Relaxed structures: GeI2 on HgI2

In the stack, the two sheets are strained by up to about 3% to share a cell.

The stack (Ge15Hg12I54), relaxed in r2SCAN+rVV10:
81
Lattice="12.5066 0 0 -6.2533 18.3993 0 0 0 24.8399" pbc="T T F"
I 1.563 1.534 7.01
I 7.818 1.534 7.009
I -1.563 4.6 7.011
I 4.69 4.6 7.011
I 1.563 7.666 7.01
I 7.816 7.666 7.01
I -1.564 10.732 7.008
I 4.689 10.733 7.008
I 1.564 13.799 7.007
I 7.815 13.8 7.007
I -1.562 16.866 7.007
I 4.69 16.866 7.008
Hg 6.252 0 8.797
Hg 12.504 -0.001 8.797
Hg 3.124 3.067 8.796
Hg 9.377 3.067 8.8
Hg 0.002 6.132 8.797
Hg 6.255 6.132 8.801
Hg -3.125 9.2 8.797
Hg 3.128 9.201 8.799
Hg 0 12.267 8.793
Hg 6.252 12.268 8.798
Hg -3.126 15.332 8.791
Hg 3.128 15.332 8.798
I 4.694 1.522 10.582
I 10.94 1.533 10.6
I 1.563 4.597 10.596
I 7.817 4.6 10.6
I -1.564 7.676 10.589
I 4.69 7.665 10.601
I 1.57 10.736 10.589
I 7.807 10.741 10.583
I -1.56 13.801 10.562
I 4.687 13.8 10.596
I -4.698 16.862 10.576
I 1.573 16.861 10.588
I 0.313 2.61 14.328
I 4.476 2.623 14.347
I 8.647 2.608 14.322
I -1.775 6.281 14.339
I 2.396 6.298 14.33
I 6.562 6.293 14.324
I 0.302 9.968 14.339
I 4.478 9.975 14.318
I 8.656 9.963 14.345
I 6.57 13.65 14.325
I 2.39 13.652 14.319
I 0.299 17.336 14.338
I 4.48 17.328 14.317
I -1.778 13.649 14.369
I -3.849 17.336 14.353
Ge 0.313 0.173 16.092
Ge 4.475 0.166 16.092
Ge 8.649 0.173 16.089
Ge 2.394 3.85 16.087
Ge 6.564 3.853 16.09
Ge 10.732 3.853 16.089
Ge 0.313 7.531 16.089
Ge 4.475 7.529 16.086
Ge 8.649 7.533 16.089
Ge -1.776 11.206 16.093
Ge 2.395 11.208 16.084
Ge 6.564 11.211 16.09
Ge -3.858 14.888 16.092
Ge 0.312 14.887 16.093
Ge 4.475 14.89 16.087
I 2.393 1.409 17.85
I 6.566 1.41 17.849
I 10.732 1.406 17.848
I 0.308 5.088 17.849
I 4.48 5.09 17.849
I 8.648 5.087 17.849
I -1.776 8.767 17.849
I 2.394 8.769 17.848
I 6.565 8.768 17.849
I -3.861 12.448 17.849
I 0.311 12.449 17.849
I 4.48 12.447 17.847
I -1.774 16.128 17.849
I 2.396 16.127 17.848
I 6.562 16.127 17.848
